Relaxed surfaces of Si3Ho14As13 (P-6m2)

Miller indices refer to the conventional cell with roughly a = 4.1 Å, c = 98.3 Å. A slab's termination, or an adsorbate's site, needn't be the most stable one. Unless it was free, the lattice is the bulk crystal's, which may come from another functional.

A (0001) slab (26 As, 28 Ho and 6 Si atoms), relaxed in r2SCAN:
60
Lattice="4.059 0 0 -2.0295 3.5152 0 0 0 111.4116" pbc="T T F"
Si 0 0 7.649
Si 0 2.343 8.352
Ho 2.029 1.172 10.275
As 0 0 11.883
Ho 0 2.343 13.57
As 2.029 1.172 15.23
Ho 0 0 16.908
As 0 2.343 18.577
Ho 2.029 1.172 20.253
As 0 0 21.925
Ho 0 2.343 23.6
As 2.029 1.172 25.272
Ho 0 0 26.946
As 0 2.343 28.618
Ho 2.029 1.172 30.292
As 0 0 31.964
Ho 0 2.343 33.637
As 2.029 1.172 35.31
Ho 0 0 36.982
As 0 2.343 38.655
Ho 2.029 1.172 40.329
As 0 0 42.001
Ho 0 2.343 43.676
As 2.029 1.172 45.347
Ho 0 0 47.022
As 0 2.343 48.691
Ho 2.029 1.172 50.367
As 0 0 52.022
Ho 0 2.343 53.695
Si 0 0 55.706
Si 2.029 1.172 55.706
Ho 0 2.343 57.716
As 0 0 59.39
Ho 2.029 1.172 61.045
As 0 2.343 62.721
Ho 0 0 64.39
As 2.029 1.172 66.065
Ho 0 2.343 67.736
As 0 0 69.411
Ho 2.029 1.172 71.083
As 0 2.343 72.756
Ho 0 0 74.429
As 2.029 1.172 76.102
Ho 0 2.343 77.775
As 0 0 79.448
Ho 2.029 1.172 81.12
As 0 2.343 82.794
Ho 0 0 84.465
As 2.029 1.172 86.14
Ho 0 2.343 87.812
As 0 0 89.487
Ho 2.029 1.172 91.159
As 0 2.343 92.834
Ho 0 0 94.504
As 2.029 1.172 96.182
Ho 0 2.343 97.842
As 0 0 99.529
Ho 2.029 1.172 101.137
Si 0 2.343 103.06
Si 0 0 103.763

A (0001) slab with Si2 beyond the crystal's formula (26 As, 28 Ho and 8 Si atoms), relaxed in r2SCAN:
62
Lattice="4.059 0 0 -2.0295 3.5152 0 0 0 113.8091" pbc="T T F"
Si 0 0 7.118
Si 2.029 1.172 7.818
Ho 0 2.343 9.744
As 0 0 11.351
Ho 2.029 1.172 13.039
As 0 2.343 14.698
Ho 0 0 16.377
As 2.029 1.172 18.046
Ho 0 2.343 19.723
As 0 0 21.395
Ho 2.029 1.172 23.07
As 0 2.343 24.743
Ho 0 0 26.417
As 2.029 1.172 28.09
Ho 0 2.343 29.764
As 0 0 31.437
Ho 2.029 1.172 33.109
As 0 2.343 34.783
Ho 0 0 36.454
As 2.029 1.172 38.129
Ho 0 2.343 39.797
As 0 0 41.476
Ho 2.029 1.172 43.136
As 0 2.343 44.821
Ho 0 0 46.469
As 2.029 1.172 48.167
Ho 0 2.343 49.795
As 0 0 51.517
Ho 2.029 1.172 53.113
Si 0 2.343 55.021
Si 0 0 55.706
Si 0 0 58.103
Si 0 2.343 58.788
Ho 2.029 1.172 60.696
As 0 0 62.292
Ho 0 2.343 64.014
As 2.029 1.172 65.642
Ho 0 0 67.34
As 0 2.343 68.988
Ho 2.029 1.172 70.674
As 0 0 72.334
Ho 0 2.343 74.012
As 2.029 1.172 75.68
Ho 0 0 77.355
As 0 2.343 79.026
Ho 2.029 1.172 80.7
As 0 0 82.372
Ho 0 2.343 84.046
As 2.029 1.172 85.719
Ho 0 0 87.392
As 0 2.343 89.066
Ho 2.029 1.172 90.739
As 0 0 92.414
Ho 0 2.343 94.087
As 2.029 1.172 95.763
Ho 0 0 97.432
As 0 2.343 99.111
Ho 2.029 1.172 100.771
As 0 0 102.458
Ho 0 2.343 104.065
Si 2.029 1.172 105.991
Si 0 0 106.691

A (0001) slab with Si4 beyond the crystal's formula (52 As, 56 Ho and 16 Si atoms), relaxed in r2SCAN:
124
Lattice="4.059 0 0 0 7.0303 0 0 0 117.5785" pbc="T T F"
Si 0 6.354 8.516
Si 2.029 5.258 9.188
Si 2.029 3.511 10.764
Si 0 7.022 10.812
Si 0 2.362 11.414
Si 2.029 5.902 11.557
Ho 2.029 1.214 13.318
Ho 0 4.708 13.343
As 0 0.032 14.933
As 2.029 3.531 14.964
Ho 0 2.37 16.649
Ho 2.029 5.886 16.648
As 2.029 1.191 18.298
As 0 4.713 18.291
Ho 0 0.024 19.985
Ho 2.029 3.538 19.986
As 0 2.366 21.641
As 2.029 5.879 21.644
Ho 2.029 1.193 23.327
Ho 0 4.71 23.325
As 0 0.022 24.989
As 2.029 3.536 24.99
Ho 0 2.365 26.668
Ho 2.029 5.88 26.669
As 2.029 1.193 28.338
As 0 4.709 28.337
Ho 0 0.021 30.013
Ho 2.029 3.536 30.013
As 0 2.365 31.684
As 2.029 5.88 31.685
Ho 2.029 1.193 33.359
Ho 0 4.708 33.359
As 0 0.021 35.032
As 2.029 3.536 35.032
Ho 0 2.365 36.705
Ho 2.029 5.88 36.706
As 2.029 1.193 38.379
As 0 4.708 38.379
Ho 0 0.021 40.053
Ho 2.029 3.536 40.053
As 0 2.365 41.727
As 2.029 5.88 41.727
Ho 2.029 1.193 43.402
Ho 0 4.708 43.401
As 0 0.021 45.074
As 2.029 3.536 45.074
Ho 0 2.365 46.751
Ho 2.029 5.88 46.751
As 2.029 1.193 48.422
As 0 4.708 48.422
Ho 0 0.021 50.099
Ho 2.029 3.536 50.099
As 0 2.364 51.769
As 2.029 5.879 51.769
Ho 2.029 1.192 53.446
Ho 0 4.708 53.446
As 0 0.021 55.103
As 2.029 3.536 55.103
Ho 0 2.363 56.776
Ho 2.029 5.878 56.776
Si 0 0.022 58.789
Si 2.029 1.191 58.789
Si 2.029 3.538 58.789
Si 0 4.707 58.789
Ho 0 2.363 60.802
Ho 2.029 5.878 60.802
As 0 0.021 62.476
As 2.029 3.536 62.476
Ho 2.029 1.192 64.132
Ho 0 4.708 64.132
As 0 2.364 65.81
As 2.029 5.879 65.809
Ho 0 0.021 67.479
Ho 2.029 3.536 67.479
As 2.029 1.193 69.156
As 0 4.708 69.156
Ho 0 2.365 70.828
Ho 2.029 5.88 70.828
As 0 0.021 72.504
As 2.029 3.536 72.504
Ho 2.029 1.193 74.177
Ho 0 4.708 74.177
As 0 2.365 75.852
As 2.029 5.88 75.852
Ho 0 0.021 77.525
Ho 2.029 3.536 77.525
As 2.029 1.193 79.199
As 0 4.708 79.199
Ho 0 2.365 80.873
Ho 2.029 5.88 80.873
As 0 0.021 82.547
As 2.029 3.536 82.547
Ho 2.029 1.193 84.219
Ho 0 4.708 84.22
As 0 2.365 85.894
As 2.029 5.88 85.894
Ho 0 0.021 87.566
Ho 2.029 3.536 87.565
As 2.029 1.193 89.241
As 0 4.709 89.242
Ho 0 2.365 90.91
Ho 2.029 5.88 90.91
As 0 0.022 92.589
As 2.029 3.536 92.588
Ho 2.029 1.193 94.252
Ho 0 4.71 94.253
As 0 2.366 95.938
As 2.029 5.879 95.935
Ho 0 0.024 97.594
Ho 2.029 3.538 97.592
As 2.029 1.191 99.281
As 0 4.713 99.287
Ho 0 2.37 100.929
Ho 2.029 5.886 100.931
As 0 0.032 102.645
As 2.029 3.531 102.615
Ho 0 4.708 104.235
Ho 2.029 1.214 104.26
Si 2.029 5.902 106.022
Si 0 2.362 106.164
Si 2.029 3.511 106.815
Si 0 7.022 106.766
Si 2.029 5.258 108.39
Si 0 6.354 109.063
